Relaxed surfaces of TbPtSn (Pnma)

Miller indices refer to the conventional cell with roughly a = 7.2 Å, b = 4.5 Å, c = 7.9 Å. A slab's termination, or an adsorbate's site, needn't be the most stable one. Unless it was free, the lattice is the bulk crystal's, which may come from another functional.

A (101) slab (8 Pt, 8 Sn and 8 Tb atoms), relaxed in RPBE:
24
Lattice="4.6016 0 0 0 10.9486 0 0 0 24.2772" pbc="T T F"
Sn 3.451 2.501 7.82
Tb 1.15 4.618 7.958
Tb 3.451 10.096 8.007
Sn 3.451 6.742 8.173
Pt 1.15 8.072 8.26
Pt 1.15 1.465 8.796
Pt 3.451 4.704 10.131
Sn 1.15 10.016 10.087
Sn 1.15 3.468 10.915
Tb 1.15 6.762 10.95
Tb 3.451 1.232 10.974
Pt 3.451 9.114 11.191
Pt 1.15 1.834 13.086
Tb 3.451 4.186 13.327
Tb 1.15 9.716 13.303
Sn 3.451 7.481 13.362
Pt 1.15 6.244 14.146
Sn 3.451 0.933 14.19
Pt 3.451 9.484 15.481
Pt 3.451 2.877 16.017
Sn 1.15 4.206 16.104
Tb 1.15 0.852 16.271
Tb 3.451 6.33 16.319
Sn 1.15 8.448 16.457

A (101) slab with N added as an adsorbate (1 N, 16 Pt, 16 Sn and 16 Tb atoms), relaxed in RPBE with the first 28 atoms held:
49
Lattice="9.2032 0 0 0 10.9486 0 0 0 24.2772" pbc="T T F"
Sn 3.451 2.501 6.57
Sn 8.053 2.501 6.57
Tb 1.15 4.618 6.708
Tb 5.752 4.618 6.708
Tb 3.451 10.096 6.757
Tb 8.053 10.096 6.757
Sn 3.451 6.742 6.923
Sn 8.053 6.742 6.923
Pt 1.15 8.072 7.01
Pt 5.752 8.072 7.01
Pt 1.15 1.465 7.546
Pt 5.752 1.465 7.546
Sn 1.15 10.016 8.837
Sn 5.752 10.016 8.837
Pt 3.451 4.704 8.881
Pt 8.053 4.704 8.881
Tb 3.451 1.232 9.724
Tb 8.053 1.232 9.724
Sn 1.15 3.468 9.665
Sn 5.752 3.468 9.665
Tb 1.15 6.762 9.7
Tb 5.752 6.762 9.7
Pt 3.451 9.114 9.941
Pt 8.053 9.114 9.941
Pt 1.15 1.834 11.836
Pt 5.752 1.834 11.836
Tb 3.451 4.186 12.077
Tb 8.053 4.186 12.077
Sn 3.439 7.489 12.13
Sn 8.065 7.489 12.13
Tb 1.15 9.726 12.064
Tb 5.752 9.68 12.149
Pt 5.752 6.108 12.633
Pt 1.15 6.228 12.82
Sn 3.458 0.936 12.978
Sn 8.046 0.936 12.978
Pt 3.435 9.443 14.232
Pt 8.069 9.443 14.232
Sn 5.752 3.997 14.374
Pt 3.371 2.926 14.803
Pt 8.133 2.926 14.803
Sn 1.15 4.369 14.837
Tb 1.15 0.873 15.057
Tb 5.752 1.005 15.107
Tb 3.872 6.471 15.18
Tb 7.632 6.471 15.18
Sn 1.15 8.275 15.164
Sn 5.752 9.024 15.72
N 5.752 6.956 16.151

A (101) slab with N added as an adsorbate (1 N, 16 Pt, 16 Sn and 16 Tb atoms), relaxed in RPBE with the first 28 atoms held:
49
Lattice="9.2032 0 0 0 10.9486 0 0 0 24.2772" pbc="T T F"
Sn 3.451 2.501 6.57
Sn 8.053 2.501 6.57
Tb 1.15 4.618 6.708
Tb 5.752 4.618 6.708
Tb 3.451 10.096 6.757
Tb 8.053 10.096 6.757
Sn 3.451 6.742 6.923
Sn 8.053 6.742 6.923
Pt 1.15 8.072 7.01
Pt 5.752 8.072 7.01
Pt 1.15 1.465 7.546
Pt 5.752 1.465 7.546
Sn 1.15 10.016 8.837
Sn 5.752 10.016 8.837
Pt 3.451 4.704 8.881
Pt 8.053 4.704 8.881
Tb 3.451 1.232 9.724
Tb 8.053 1.232 9.724
Sn 1.15 3.468 9.665
Sn 5.752 3.468 9.665
Tb 1.15 6.762 9.7
Tb 5.752 6.762 9.7
Pt 3.451 9.114 9.941
Pt 8.053 9.114 9.941
Pt 1.15 1.834 11.836
Pt 5.752 1.834 11.836
Tb 3.451 4.186 12.077
Tb 8.053 4.186 12.077
Sn 3.451 7.471 12.094
Sn 8.053 7.485 12.091
Tb 1.193 9.722 12.052
Tb 5.709 9.722 12.052
Sn 8.053 0.903 12.917
Pt 1.161 6.266 12.87
Pt 5.742 6.266 12.87
Sn 3.451 0.94 12.995
Pt 8.053 9.381 14.137
Pt 3.451 9.457 14.195
Sn 1.197 4.191 14.742
Sn 5.705 4.19 14.741
Pt 3.451 2.852 14.824
Pt 8.053 3.061 14.779
Tb 8.053 6.251 15.013
Tb 1.056 0.82 15.149
Tb 5.847 0.82 15.149
Tb 3.451 6.328 15.074
Sn 1.156 8.408 15.175
Sn 5.746 8.408 15.175
N 8.053 0.915 15.271

A (101) slab (16 Pt, 16 Sn and 16 Tb atoms), relaxed in RPBE with the first 28 atoms held:
48
Lattice="9.2032 0 0 0 10.9486 0 0 0 24.2772" pbc="T T F"
Sn 3.451 2.501 6.57
Sn 8.053 2.501 6.57
Tb 1.15 4.618 6.708
Tb 5.752 4.618 6.708
Tb 3.451 10.096 6.757
Tb 8.053 10.096 6.757
Sn 3.451 6.742 6.923
Sn 8.053 6.742 6.923
Pt 1.15 8.072 7.01
Pt 5.752 8.072 7.01
Pt 1.15 1.465 7.546
Pt 5.752 1.465 7.546
Sn 1.15 10.016 8.837
Sn 5.752 10.016 8.837
Pt 3.451 4.704 8.881
Pt 8.053 4.704 8.881
Tb 3.451 1.232 9.724
Tb 8.053 1.232 9.724
Sn 1.15 3.468 9.665
Sn 5.752 3.468 9.665
Tb 1.15 6.762 9.7
Tb 5.752 6.762 9.7
Pt 3.451 9.114 9.941
Pt 8.053 9.114 9.941
Pt 1.15 1.834 11.836
Pt 5.752 1.834 11.836
Tb 3.451 4.186 12.077
Tb 8.053 4.186 12.077
Sn 3.45 7.476 12.108
Sn 8.054 7.476 12.108
Tb 1.15 9.716 12.057
Tb 5.752 9.715 12.059
Sn 3.453 0.93 12.936
Sn 8.051 0.93 12.936
Pt 1.15 6.255 12.905
Pt 5.752 6.261 12.906
Pt 3.452 9.486 14.219
Pt 8.052 9.486 14.219
Pt 3.457 2.876 14.76
Pt 8.047 2.876 14.76
Sn 1.15 4.22 14.861
Sn 5.752 4.235 14.875
Tb 1.15 0.887 15.005
Tb 5.752 0.885 15.015
Tb 3.444 6.333 15.086
Tb 8.06 6.333 15.086
Sn 1.15 8.461 15.209
Sn 5.752 8.451 15.206
